Relaxed structures from a DFT study of the (21-34) twin boundary in hcp Zr

They can include metastable forms and reference structures, such as a clean host or a free molecule. Learned potentials proposed many of the starting structures, and made any amorphous part.

One form of the boundary (Zr64), relaxed in r2SCAN:
64
Lattice="7.626 0 0 -3.4833 7.5201 0 0 0 26.354" pbc="T T T"
Zr 1.472 6.053 0.099
Zr -1.63 6.28 0.845
Zr 6.966 0.687 0.967
Zr 3.912 1.309 1.439
Zr 1.488 3.294 1.609
Zr -1.323 3.314 2.534
Zr 3.577 5.054 2.593
Zr 0.374 6.247 3.126
Zr 1.471 0.761 3.286
Zr 6.308 0.061 4.037
Zr 3.9 2.344 4.554
Zr 1.225 3.965 4.74
Zr -1.931 5.112 4.71
Zr 6.55 2.298 5.902
Zr 1.309 0.407 6.178
Zr 0.792 7.237 6.285
Zr 3.351 5.453 6.621
Zr -1.182 5.167 7.493
Zr 1.273 3.105 7.726
Zr 4.271 2.666 7.943
Zr 6.735 0.602 8.416
Zr 2.352 0.424 9.051
Zr 1.303 5.874 9.251
Zr 4.322 5.441 9.735
Zr -0.858 3.43 9.979
Zr 2.35 3.191 10.655
Zr 4.785 1.195 10.926
Zr 0.199 0.779 11.392
Zr -0.822 6.254 11.617
Zr 2.337 6.017 12.237
Zr 4.8 3.95 12.558
Zr 0.236 3.564 12.934
Zr 2.671 1.468 13.276
Zr 5.773 1.24 14.022
Zr -2.823 6.833 14.144
Zr 0.231 6.212 14.616
Zr 2.655 4.226 14.786
Zr 5.466 4.207 15.711
Zr 0.566 2.466 15.77
Zr 3.769 1.274 16.303
Zr 2.672 6.759 16.463
Zr -2.165 7.459 17.214
Zr 0.243 5.176 17.731
Zr 6.074 2.409 17.887
Zr 2.918 3.555 17.917
Zr -2.407 5.222 19.079
Zr 2.833 7.113 19.355
Zr 3.35 0.283 19.462
Zr 0.792 2.067 19.798
Zr 5.325 2.353 20.67
Zr 2.87 4.415 20.903
Zr -0.129 4.854 21.12
Zr -2.593 6.918 21.593
Zr 1.79 7.096 22.228
Zr 2.84 1.646 22.428
Zr -0.18 2.079 22.912
Zr 5.001 4.09 23.156
Zr 1.792 4.329 23.832
Zr -0.642 6.325 24.103
Zr 3.943 6.741 24.569
Zr 4.965 1.267 24.794
Zr 1.806 1.503 25.414
Zr -0.658 3.57 25.735
Zr 3.907 3.956 26.111

One form of the boundary (Zr64), relaxed in r2SCAN:
64
Lattice="7.626 0 0 -3.4833 7.5201 0 0 0 26.3518" pbc="T T T"
Zr 0.603 6.951 0.076
Zr -2.606 7.192 0.752
Zr 6.058 1.682 0.997
Zr 3.039 2.113 1.48
Zr 0.606 4.185 1.681
Zr 4.989 4.363 2.314
Zr 2.524 6.428 2.788
Zr -0.474 6.866 3.004
Zr 0.555 1.407 3.238
Zr 5.087 1.695 4.113
Zr 2.53 3.478 4.445
Zr -0.435 4.17 4.553
Zr 4.804 6.057 4.828
Zr 2.963 0.201 5.991
Zr -0.189 1.352 6.02
Zr 2.156 6.106 6.176
Zr 4.564 3.826 6.697
Zr -0.269 4.519 7.445
Zr 2.116 2.482 7.605
Zr 5.32 1.296 8.135
Zr -3.065 7.074 8.198
Zr -0.249 7.053 9.121
Zr 2.174 5.065 9.291
Zr 5.23 4.449 9.766
Zr 0.114 2.519 9.886
Zr 3.219 2.291 10.629
Zr 5.655 0.194 10.972
Zr -2.394 7.331 11.351
Zr 0.069 5.263 11.671
Zr 3.229 5.025 12.29
Zr 5.69 2.979 12.515
Zr 1.105 2.566 12.981
Zr 3.54 0.569 13.251
Zr 6.748 0.328 13.928
Zr -1.916 5.838 14.173
Zr 1.103 5.407 14.656
Zr 3.536 3.335 14.857
Zr -0.846 3.157 15.49
Zr 1.619 1.092 15.964
Zr 4.617 0.654 16.18
Zr 3.588 6.113 16.414
Zr -0.945 5.825 17.289
Zr 1.612 4.042 17.621
Zr 4.578 3.351 17.729
Zr -0.661 1.463 18.004
Zr 4.332 6.169 19.196
Zr 1.18 7.319 19.167
Zr 1.987 1.415 19.352
Zr -0.421 3.694 19.873
Zr 4.411 3.001 20.62
Zr 2.026 5.038 20.781
Zr -1.178 6.224 21.311
Zr 7.207 0.447 21.373
Zr 4.392 0.467 22.297
Zr 1.969 2.455 22.467
Zr -1.087 3.071 22.942
Zr 4.028 5.001 23.062
Zr 0.923 5.229 23.804
Zr -1.512 7.326 24.148
Zr 6.536 0.189 24.527
Zr 4.073 2.257 24.847
Zr 0.914 2.495 25.466
Zr -1.548 4.541 25.691
Zr 3.037 4.954 26.157

One form of the boundary (Zr126), relaxed in r2SCAN:
126
Lattice="11.7686 7.5201 0 -3.4833 7.5201 0 0 0 25.9757" pbc="T T T"
Zr 3.246 4.8 0.006
Zr 0.851 6.847 0.283
Zr 8.454 6.8 0.314
Zr 5.284 7.073 0.76
Zr -2.358 7.061 0.938
Zr 2.821 9.114 1.138
Zr 10.465 9.14 1.115
Zr -0.265 9.489 1.617
Zr 7.434 9.516 1.591
Zr 0.799 4.02 1.83
Zr 4.959 11.548 1.806
Zr 5.27 4.357 2.466
Zr 9.349 11.803 2.555
Zr 6.884 13.807 2.809
Zr 2.953 6.398 2.911
Zr -0.126 6.668 3.241
Zr 7.282 6.608 3.319
Zr 4.946 8.711 3.3
Zr 0.764 1.163 3.474
Zr 9.393 8.999 4.16
Zr 1.751 9.072 4.189
Zr 2.822 3.618 4.332
Zr 6.853 10.859 4.446
Zr -0.216 3.851 4.718
Zr 3.809 11.315 4.682
Zr -2.465 6.085 5.172
Zr 4.853 5.489 5.605
Zr -0.716 8.334 5.901
Zr 7.187 7.877 6.049
Zr 4.173 8.604 6.025
Zr 1.747 6.386 6.093
Zr 6.286 13.567 6.143
Zr -0.156 1.371 6.374
Zr 8.767 11.198 6.689
Zr 2.677 3.564 7.414
Zr 7.157 4.585 7.462
Zr -0.455 4.677 7.511
Zr 1.763 9.423 7.619
Zr 6.166 10.283 7.583
Zr 9.42 8.647 8.201
Zr 4.028 7.103 8.348
Zr 8.395 14.17 8.294
Zr -0.543 7.464 8.844
Zr 6.995 7.251 9.049
Zr 5.989 12.7 9.315
Zr 1.792 5.211 9.388
Zr 0.18 2.383 9.657
Zr 5.038 4.523 9.658
Zr 9.346 11.79 9.789
Zr 4.056 10.073 9.861
Zr 3.105 2.441 10.563
Zr 1.919 7.937 10.744
Zr 7.126 9.905 10.662
Zr 9.514 7.825 11.007
Zr 4.993 7.414 11.328
Zr -2.606 7.479 11.318
Zr 7.468 5.39 11.637
Zr -0.188 5.558 11.558
Zr 2.965 5.215 12.228
Zr 7.194 12.663 12.195
Zr 9.594 10.576 12.547
Zr 1.97 10.67 12.464
Zr 0.877 2.778 12.86
Zr 5.04 10.24 12.993
Zr -0.169 8.241 13.302
Zr 7.434 8.194 13.271
Zr 3.001 7.968 13.748
Zr 10.644 7.979 13.926
Zr -2.179 5.9 14.103
Zr 5.464 5.926 14.126
Zr 0.851 5.525 14.579
Zr 8.55 5.551 14.605
Zr 3.326 3.493 14.794
Zr 7.487 11.02 14.818
Zr -1.064 3.238 15.543
Zr 3.015 10.683 15.454
Zr 1.402 1.233 15.797
Zr 5.332 8.642 15.898
Zr 8.411 8.373 16.229
Zr 3.34 6.329 16.288
Zr 1.004 8.432 16.307
Zr 7.521 13.877 16.462
Zr -1.108 6.042 17.148
Zr 6.534 5.968 17.177
Zr 5.464 11.423 17.32
Zr 1.432 4.181 17.433
Zr 4.476 3.725 17.669
Zr 8.501 11.189 17.706
Zr 10.751 8.955 18.16
Zr 3.433 9.551 18.593
Zr 9.001 6.706 18.889
Zr 4.112 6.436 19.013
Zr 1.098 7.163 19.036
Zr 2 1.473 19.131
Zr 6.538 8.654 19.08
Zr 8.441 13.669 19.362
Zr -0.481 3.842 19.677
Zr 1.128 10.455 20.45
Zr 5.608 11.476 20.402
Zr 8.74 10.364 20.499
Zr 2.119 4.758 20.571
Zr 6.523 5.617 20.607
Zr -1.135 6.394 21.189
Zr -0.11 0.87 21.282
Zr 4.258 7.937 21.336
Zr 8.828 7.576 21.832
Zr 1.291 7.789 22.037
Zr 2.296 2.341 22.303
Zr 6.493 9.829 22.375
Zr 3.247 10.517 22.645
Zr 8.105 12.658 22.645
Zr -1.061 3.25 22.777
Zr 4.229 4.968 22.849
Zr 1.159 5.135 23.65
Zr 5.18 12.599 23.551
Zr 6.367 7.104 23.732
Zr -1.229 7.216 23.995
Zr 3.293 7.626 24.316
Zr 10.891 7.561 24.306
Zr 8.474 9.482 24.546
Zr 0.817 9.65 24.624
Zr 1.092 2.377 25.183
Zr 5.32 9.825 25.216
Zr 6.315 4.37 25.451
Zr -1.309 4.464 25.535
Zr 7.408 12.262 25.848

One form of the boundary (Zr64), relaxed in r2SCAN:
64
Lattice="7.626 0 0 -3.4833 7.5201 0 0 0 26.353" pbc="T T T"
Zr 5.608 4.329 0.309
Zr 3.174 6.325 0.579
Zr 0.133 6.74 1.046
Zr 1.155 1.266 1.271
Zr 5.621 1.503 1.89
Zr 3.158 3.57 2.211
Zr 0.097 3.955 2.588
Zr -2.338 6.052 2.931
Zr 2.184 6.279 3.675
Zr 3.156 0.688 3.796
Zr 0.101 1.307 4.269
Zr 5.303 3.293 4.439
Zr 2.491 3.313 5.364
Zr -0.234 5.055 5.424
Zr 4.188 6.244 5.956
Zr 5.285 0.76 6.117
Zr 2.494 0.063 6.866
Zr 0.086 2.344 7.384
Zr 1.882 5.112 7.541
Zr 5.037 3.963 7.571
Zr 2.735 2.297 8.732
Zr 5.121 0.408 9.008
Zr -3.022 7.237 9.116
Zr -0.465 5.454 9.45
Zr 2.629 5.167 10.323
Zr 5.083 3.106 10.557
Zr 0.455 2.667 10.773
Zr 2.92 0.602 11.247
Zr 6.163 0.425 11.881
Zr -2.513 5.874 12.081
Zr 0.506 5.442 12.564
Zr 2.952 3.431 12.809
Zr -1.466 3.191 13.485
Zr 0.969 1.195 13.756
Zr 4.009 0.78 14.222
Zr 2.988 6.254 14.447
Zr -1.479 6.017 15.067
Zr 0.984 3.95 15.387
Zr 4.046 3.565 15.764
Zr 6.481 1.468 16.107
Zr 1.958 1.241 16.851
Zr 0.987 6.832 16.973
Zr 4.042 6.213 17.446
Zr -1.161 4.227 17.616
Zr 1.652 4.207 18.541
Zr 4.377 2.465 18.601
Zr -0.045 1.276 19.132
Zr -1.143 6.76 19.293
Zr 1.649 7.458 20.043
Zr 4.056 5.176 20.561
Zr 2.26 2.409 20.718
Zr -0.894 3.557 20.747
Zr 1.408 5.223 21.909
Zr -0.979 7.112 22.184
Zr 7.165 0.283 22.292
Zr 4.607 2.066 22.627
Zr 1.514 2.353 23.5
Zr -0.941 4.414 23.733
Zr 3.687 4.853 23.95
Zr 1.223 6.918 24.423
Zr -2.02 7.095 25.057
Zr 6.656 1.646 25.258
Zr 3.636 2.079 25.741
Zr 1.191 4.089 25.986

One form of the boundary (Zr68), relaxed in r2SCAN:
68
Lattice="7.626 0 0 -3.4833 7.5201 0 0 0 28.0073" pbc="T T T"
Zr 0.461 6.161 0.09
Zr -2.649 6.45 0.62
Zr 6.008 0.997 0.893
Zr 2.902 1.352 1.387
Zr 0.459 3.446 1.725
Zr 5.002 3.674 2.366
Zr 2.506 5.628 2.513
Zr -0.599 6.209 3.059
Zr 0.473 0.7 3.212
Zr 5.233 0.724 4.065
Zr 2.553 2.529 4.184
Zr -0.691 3.637 4.729
Zr 4.559 5.662 4.854
Zr 1.732 5.048 5.582
Zr -0.674 7.309 6.145
Zr 0.141 1.364 6.314
Zr 4.641 2.514 6.303
Zr 1.976 7.233 7.482
Zr 4.37 5.367 7.739
Zr -0.284 4.689 7.889
Zr 2.266 2.906 8.189
Zr 5.358 2.594 9.065
Zr 0.187 0.531 9.291
Zr 3.203 0.132 9.539
Zr 2.193 5.57 10.009
Zr -2.215 5.357 10.616
Zr 0.216 3.294 10.818
Zr 3.259 2.9 11.323
Zr 5.706 0.884 11.608
Zr 1.244 0.606 12.203
Zr 0.207 6.12 12.436
Zr 3.298 5.745 13.013
Zr 5.745 3.723 13.268
Zr 1.224 3.409 13.813
Zr 3.682 1.359 14.093
Zr 6.791 1.071 14.624
Zr -1.865 6.523 14.897
Zr 1.241 6.169 15.391
Zr 3.684 4.074 15.729
Zr -0.86 3.847 16.37
Zr 1.637 1.892 16.517
Zr 4.742 1.311 17.063
Zr 3.67 6.82 17.216
Zr -1.09 6.797 18.068
Zr 1.59 4.991 18.188
Zr 4.834 3.883 18.733
Zr -0.417 1.858 18.858
Zr 2.411 2.472 19.586
Zr 4.817 0.211 20.148
Zr -0.499 5.006 20.306
Zr 4.001 6.156 20.318
Zr 2.167 0.287 21.486
Zr -0.228 2.153 21.743
Zr 4.427 2.831 21.892
Zr 1.877 4.614 22.193
Zr -1.215 4.926 23.069
Zr 3.956 6.989 23.295
Zr 0.939 7.388 23.542
Zr 1.95 1.951 24.013
Zr 6.358 2.163 24.619
Zr 3.927 4.227 24.821
Zr 0.884 4.62 25.327
Zr -1.564 6.636 25.612
Zr 2.899 6.914 26.207
Zr 3.935 1.4 26.439
Zr 0.844 1.775 27.016
Zr -1.602 3.797 27.272
Zr 2.919 4.111 27.816

The cleaved cell (Zr64, net moment 1.7 μB), relaxed in r2SCAN:
64
Lattice="7.626 0 0 -3.4833 7.5201 0 0 0 39.3533" pbc="T T F"
Zr 4.1 4.327 6.946
Zr -0.407 4.166 7.384
Zr 2.137 2.119 7.688
Zr 5.359 1.851 8.06
Zr 4.254 7.077 8.364
Zr -0.292 6.995 8.932
Zr 2.064 4.865 9.097
Zr 5.345 4.599 9.74
Zr 0.14 2.448 9.932
Zr 3.341 2.263 10.489
Zr 5.734 0.127 10.752
Zr -2.256 7.347 11.29
Zr 0.166 5.305 11.582
Zr 3.285 5.008 12.171
Zr 5.734 2.984 12.437
Zr 1.203 2.596 12.957
Zr 3.631 0.582 13.199
Zr 6.814 0.317 13.788
Zr -1.855 5.804 14.082
Zr 1.184 5.413 14.585
Zr 3.609 3.339 14.797
Zr -0.78 3.13 15.404
Zr 1.681 1.054 15.85
Zr 4.695 0.646 16.105
Zr 3.665 6.112 16.331
Zr -0.88 5.794 17.214
Zr 1.68 4.021 17.518
Zr 4.655 3.329 17.665
Zr -0.584 1.454 17.923
Zr 4.382 6.159 19.106
Zr 1.253 7.312 19.083
Zr 2.064 1.382 19.259
Zr -0.34 3.649 19.815
Zr 4.465 3.008 20.55
Zr 2.085 5.039 20.686
Zr -1.141 6.18 21.216
Zr 7.269 0.441 21.314
Zr 4.42 0.463 22.197
Zr 2.002 2.46 22.361
Zr -1.073 3.065 22.887
Zr 4.051 4.998 23.007
Zr 0.955 5.233 23.701
Zr -1.484 7.319 24.035
Zr 6.542 0.162 24.475
Zr 4.091 2.237 24.766
Zr 0.953 2.499 25.344
Zr -1.506 4.556 25.625
Zr 3.038 4.91 26.094
Zr 0.611 6.921 26.361
Zr -2.531 7.242 26.976
Zr 6.123 1.721 27.232
Zr 3.048 2.091 27.763
Zr 0.616 4.105 28.043
Zr 5.106 4.391 28.632
Zr 2.713 6.508 28.912
Zr -0.454 6.725 29.418
Zr 0.608 1.348 29.618
Zr 4.924 1.619 30.28
Zr 2.563 3.739 30.454
Zr -0.506 3.836 30.982
Zr 4.753 6.125 31.298
Zr 1.509 6.398 31.695
Zr 2.464 0.906 31.988
Zr 6.975 1.085 32.407

The cleaved cell (Zr64, net moment 4.6 μB), relaxed in r2SCAN:
64
Lattice="7.626 0 0 -3.4833 7.5201 0 0 0 39.3533" pbc="T T F"
Zr -0.263 6.903 7.03
Zr 2.13 4.948 7.318
Zr 5.341 4.643 7.785
Zr 0.16 2.586 7.903
Zr 3.295 2.25 8.49
Zr 5.679 0.067 8.716
Zr -2.301 7.429 9.171
Zr 0.127 5.233 9.599
Zr 3.39 5.022 10.137
Zr 5.821 2.866 10.312
Zr 1.262 2.56 10.848
Zr 3.654 0.549 11.08
Zr 6.867 0.288 11.753
Zr -1.799 5.853 12.034
Zr 1.201 5.403 12.542
Zr 3.649 3.328 12.733
Zr -0.734 3.132 13.305
Zr 1.755 1.018 13.851
Zr 4.752 0.647 14.004
Zr 3.714 6.075 14.255
Zr -0.806 5.745 15.19
Zr 1.744 3.968 15.434
Zr 4.714 3.289 15.586
Zr -0.499 1.452 15.825
Zr 4.418 6.167 17.027
Zr 1.334 7.38 17.006
Zr 2.113 1.363 17.236
Zr -0.277 3.588 17.78
Zr 4.487 3.062 18.483
Zr 2.105 5.098 18.613
Zr -1.109 6.135 19.142
Zr 7.326 0.459 19.267
Zr 4.428 0.477 20.105
Zr 2.012 2.519 20.301
Zr -1.089 3.068 20.831
Zr 4.05 5.04 20.954
Zr 0.948 5.261 21.617
Zr -1.499 7.355 21.953
Zr 6.531 0.191 22.421
Zr 4.075 2.241 22.694
Zr 0.953 2.535 23.289
Zr -1.507 4.566 23.539
Zr 3.034 4.908 24.038
Zr 0.597 6.929 24.31
Zr -2.526 7.24 24.92
Zr 6.136 1.766 25.178
Zr 3.037 2.093 25.679
Zr 0.598 4.156 25.999
Zr 5.103 4.442 26.521
Zr 2.644 6.491 26.781
Zr -0.437 6.862 27.342
Zr 0.583 1.319 27.609
Zr 5.089 1.64 28.206
Zr 2.698 3.688 28.456
Zr -0.4 3.942 29.019
Zr 4.777 6.067 29.241
Zr 1.554 6.353 29.745
Zr 2.614 0.992 30.103
Zr -0.524 1.137 30.656
Zr 4.727 3.3 30.869
Zr 1.609 3.643 31.4
Zr -0.857 5.711 31.543
Zr 3.528 5.996 32.046
Zr 4.606 0.467 32.323
